Relaxed surfaces of HfOs (Pm-3m)

Miller indices refer to the conventional cell with roughly a = 3.2 Å. A slab's termination, or an adsorbate's site, needn't be the most stable one. Unless it was free, the lattice is the bulk crystal's, which may come from another functional.

A (320) slab (30 Hf and 30 Os atoms), relaxed in r2SCAN:
60
Lattice="6.4885 0 0 0 11.6973 0 0 0 28.4969" pbc="T T F"
Os 1.622 11.499 7.75
Hf 0.042 1.895 8.019
Hf 3.202 1.895 8.019
Os 1.622 4.011 8.594
Os 4.866 4.016 8.574
Hf 3.246 6.281 8.824
Hf 6.486 6.281 8.824
Os 1.622 8.434 9.4
Os 4.866 8.431 9.428
Hf 3.247 10.739 9.644
Hf 6.486 10.739 9.644
Os 1.622 1.341 10.246
Os 4.866 1.303 10.19
Hf 3.251 3.603 10.677
Hf 6.482 3.603 10.677
Os 1.622 5.845 11.127
Os 4.866 5.846 11.141
Hf 0 8.102 11.522
Hf 3.244 8.102 11.522
Os 4.866 10.349 12.003
Os 1.622 10.354 11.981
Hf 3.246 0.874 12.431
Hf 6.487 0.874 12.431
Os 1.622 3.138 12.926
Os 4.866 3.136 12.926
Hf 0 5.411 13.359
Hf 3.244 5.411 13.359
Os 1.622 7.656 13.808
Os 4.866 7.656 13.819
Hf 0 9.898 14.248
Hf 3.244 9.898 14.248
Os 1.622 0.442 14.678
Os 4.866 0.443 14.689
Hf 0 2.687 15.138
Hf 3.244 2.687 15.138
Os 1.622 4.962 15.571
Os 4.866 4.96 15.571
Hf 0.001 7.224 16.066
Hf 3.243 7.224 16.066
Os 1.622 9.446 16.494
Os 4.866 9.442 16.516
Hf 0 11.693 16.975
Hf 3.244 11.693 16.975
Os 1.622 2.252 17.356
Os 4.866 2.253 17.37
Hf 0.006 4.496 17.82
Hf 3.238 4.496 17.82
Os 1.622 6.796 18.307
Os 4.866 6.758 18.251
Hf 0.003 9.056 18.852
Hf 3.241 9.056 18.852
Os 1.622 11.364 19.069
Os 4.866 11.361 19.097
Hf 0.002 1.817 19.672
Hf 3.242 1.817 19.672
Os 1.622 4.082 19.923
Os 4.866 4.087 19.903
Hf 3.286 6.203 20.478
Hf 6.447 6.203 20.478
Os 4.866 8.296 20.746

A (320) slab (15 Hf and 15 Os atoms), relaxed in r2SCAN with the first 12 atoms held:
30
Lattice="3.2442 0 0 0 11.6973 0 0 0 28.047" pbc="T T F"
Os 1.622 8.548 11.549
Hf 0 10.798 11.999
Os 1.622 1.35 12.449
Hf 0 3.599 12.899
Os 1.622 5.849 13.349
Hf 0 8.098 13.799
Os 1.622 10.348 14.248
Hf 0 0.9 14.698
Os 1.622 3.149 15.148
Hf 0 5.399 15.598
Os 1.622 7.648 16.048
Hf 0 9.898 16.498
Hf 0 0.247 7.565
Os 1.622 2.232 8.126
Hf 0 4.51 8.357
Os 1.622 6.675 9.004
Hf 0 8.91 9.239
Os 1.622 11.197 9.692
Hf 0 1.812 10.232
Os 1.622 4.042 10.673
Hf 0 6.286 11.09
Os 1.622 0.448 16.91
Hf 0 2.695 17.405
Os 1.622 4.954 17.799
Hf 0 7.254 18.374
Os 1.622 9.576 18.634
Hf 0 11.694 19.228
Os 1.622 2.233 19.476
Hf 0 4.447 20.073
Os 1.622 6.512 20.312

A (221) slab (28 Hf and 28 Os atoms), relaxed in r2SCAN:
56
Lattice="7.2544 0 0 -2.9017 8.7052 0 0 0 30.1398" pbc="T T F"
Hf 0.027 0.006 7.663
Os 0.81 2.45 8.265
Os -0.773 7.209 8.282
Hf 2.977 0.967 8.551
Hf 1.455 5.341 8.649
Os 2.272 7.987 9.182
Os 3.553 3.622 9.276
Hf 5.79 2.003 9.581
Hf 4.374 6.224 9.571
Os -0.701 4.601 10.225
Os 0.729 0.242 10.266
Hf 1.453 2.884 10.745
Hf 0 7.277 10.74
Os 3.628 1.198 11.311
Os 2.158 5.572 11.289
Hf 4.347 3.871 11.808
Hf 2.908 8.224 11.796
Os 6.516 2.172 12.374
Os 5.068 6.529 12.364
Hf 1.451 0.484 12.918
Hf -0.007 4.837 12.887
Os 2.179 3.147 13.47
Os 0.725 7.496 13.472
Hf 4.359 1.45 13.985
Hf 2.899 5.806 13.984
Os 5.078 4.114 14.533
Os 3.629 8.462 14.53
Hf -0.002 2.426 15.071
Hf -1.449 6.763 15.069
Os 2.174 0.727 15.609
Os 0.726 5.075 15.607
Hf 2.905 3.383 16.156
Hf 1.445 7.738 16.155
Os 5.078 1.693 16.667
Os 3.624 6.042 16.67
Hf 0 -0.001 17.222
Hf -1.444 4.352 17.253
Os 0.735 2.66 17.775
Os -0.713 7.017 17.766
Hf 2.895 0.965 18.344
Hf 1.456 5.318 18.332
Os 2.175 7.991 18.829
Os 3.646 3.617 18.85
Hf 5.803 1.912 19.4
Hf 4.351 6.304 19.395
Os 0.722 0.242 19.874
Os -0.75 4.588 19.915
Hf 1.429 2.965 20.569
Hf 0.013 7.185 20.559
Os 2.25 5.567 20.864
Os 3.531 1.202 20.958
Hf 4.349 3.848 21.491
Hf 2.827 8.221 21.589
Os 6.576 1.98 21.858
Os 4.994 6.739 21.875
Hf 1.424 0.478 22.477

A (311) slab (30 Hf and 30 Os atoms), relaxed in r2SCAN:
60
Lattice="7.9467 0 0 -2.6489 8.7855 0 0 0 29.6727" pbc="T T F"
Hf 0.081 0.022 7.685
Os 2.685 0.817 8.247
Os 1.4 5.204 8.224
Hf 5.248 1.672 8.513
Hf 3.979 5.904 8.522
Os -0.113 2.251 9.046
Os -1.482 6.852 9.042
Hf 1.302 7.571 9.347
Hf 2.581 3.183 9.384
Os 3.934 8.371 9.921
Os 5.216 3.971 9.964
Hf -0.033 4.79 10.342
Hf 1.339 0.396 10.465
Os 3.987 1.193 10.946
Os 2.65 5.601 10.933
Hf 6.623 2.004 11.409
Hf 5.3 6.383 11.408
Os 1.329 2.817 11.92
Os 0.019 7.174 11.912
Hf 3.965 3.596 12.367
Hf 2.635 7.979 12.368
Os -1.323 4.393 12.891
Os 5.287 8.782 12.899
Hf 2.65 0.799 13.375
Hf 1.32 5.189 13.354
Os 5.296 1.597 13.867
Os 3.969 5.989 13.864
Hf 0.004 2.401 14.353
Hf -1.32 6.786 14.352
Os 2.647 3.194 14.841
Os 1.326 7.588 14.832
Hf 5.293 3.996 15.32
Hf 3.97 8.382 15.32
Os 1.326 0.4 15.806
Os 0.005 4.793 15.809
Hf 3.972 1.198 16.298
Hf 2.654 5.593 16.319
Os 6.633 2 16.774
Os 5.296 6.389 16.781
Hf 1.338 2.803 17.304
Hf 0.008 7.186 17.305
Os 3.954 3.608 17.761
Os 2.644 7.965 17.753
Hf -1.327 4.399 18.265
Hf 5.297 8.778 18.264
Os 2.635 0.803 18.727
Os 1.324 5.182 18.739
Hf 5.284 1.6 19.207
Hf 4.007 5.992 19.331
Os -1.242 6.811 19.709
Os 0.039 2.411 19.752
Hf 2.672 3.211 20.326
Hf 1.392 7.6 20.289
Os 5.456 3.93 20.63
Os 4.086 8.531 20.627
Hf 1.374 0.325 21.16
Hf -0.006 4.878 21.15
Os 3.937 1.18 21.426
Os 2.573 5.578 21.449
Hf 6.541 1.975 21.987

A (221) slab (14 Hf and 14 Os atoms), relaxed in r2SCAN with the first 12 atoms held:
28
Lattice="4.5881 0 0 2.294 6.8821 0 0 0 29.5991" pbc="T T F"
Os 2.294 6.117 11.826
Hf 2.294 0.765 12.366
Os 4.588 2.294 12.907
Hf 2.294 3.823 13.448
Os 4.588 5.353 13.988
Hf 0 0 14.529
Os 2.294 1.529 15.07
Hf 4.588 3.059 15.611
Os 2.294 4.588 16.151
Hf 4.588 6.117 16.692
Os 4.588 0.765 17.233
Hf 2.294 2.294 17.773
Os 4.588 0.94 7.747
Hf 2.294 2.307 8.119
Os 4.588 3.808 8.737
Hf 2.294 5.383 9.042
Os 4.588 6.877 9.696
Hf 4.588 1.534 10.211
Os 2.294 3.065 10.766
Hf 4.588 4.6 11.25
Os 4.588 3.846 18.313
Hf 2.294 5.337 18.882
Os 4.588 6.859 19.377
Hf 4.588 1.534 19.979
Os 2.294 2.981 20.41
Hf 4.588 4.522 21.073
Os 2.294 6.148 21.383
Hf 2.294 0.719 21.947

A (210) slab (11 Hf and 11 Os atoms), relaxed in r2SCAN with the first 10 atoms held:
22
Lattice="3.2442 0 0 0 7.2544 0 0 0 30.2341" pbc="T T F"
Os 1.622 5.078 11.853
Hf 0 0 12.578
Os 1.622 2.176 13.303
Hf 0 4.353 14.029
Os 1.622 6.529 14.754
Hf 0 1.451 15.48
Os 1.622 3.627 16.205
Hf 0 5.803 16.931
Os 1.622 0.725 17.656
Hf 0 2.902 18.382
Os 1.622 6.679 7.761
Hf 0 1.464 8.217
Os 1.622 3.522 9.036
Hf 0 5.765 9.611
Os 1.622 0.716 10.438
Hf 0 2.9 11.093
Os 1.622 5.052 19.113
Hf 0 0 19.805
Os 1.622 2.219 20.606
Hf 0 4.411 21.362
Os 1.622 6.604 21.85
Hf 0 1.257 22.64

A (311) slab (15 Hf and 15 Os atoms), relaxed in r2SCAN with the first 12 atoms held:
30
Lattice="4.5881 0 0 2.294 7.6084 0 0 0 29.1836" pbc="T T F"
Os 2.294 2.075 11.902
Hf 2.294 4.842 12.391
Os 0 0 12.88
Hf 4.588 2.767 13.369
Os 4.588 5.533 13.858
Hf 2.294 0.692 14.347
Os 2.294 3.458 14.836
Hf 2.294 6.225 15.325
Os 4.588 1.383 15.815
Hf 4.588 4.15 16.304
Os 4.588 6.917 16.793
Hf 2.294 2.075 17.282
Hf 4.588 0.084 7.645
Os 4.588 2.775 8.234
Hf 4.588 5.443 8.519
Os 2.294 0.551 8.97
Hf 2.294 3.402 9.331
Os 2.294 6.22 9.896
Hf 4.588 1.407 10.433
Os 4.588 4.167 10.946
Hf 4.588 6.919 11.405
Os 2.294 4.823 17.739
Hf 2.294 7.598 18.266
Os 4.588 2.748 18.718
Hf 4.588 5.56 19.299
Os 2.294 0.767 19.712
Hf 2.294 3.476 20.266
Os 2.294 6.305 20.502
Hf 4.588 1.401 21.118
Os 4.588 4.012 21.411
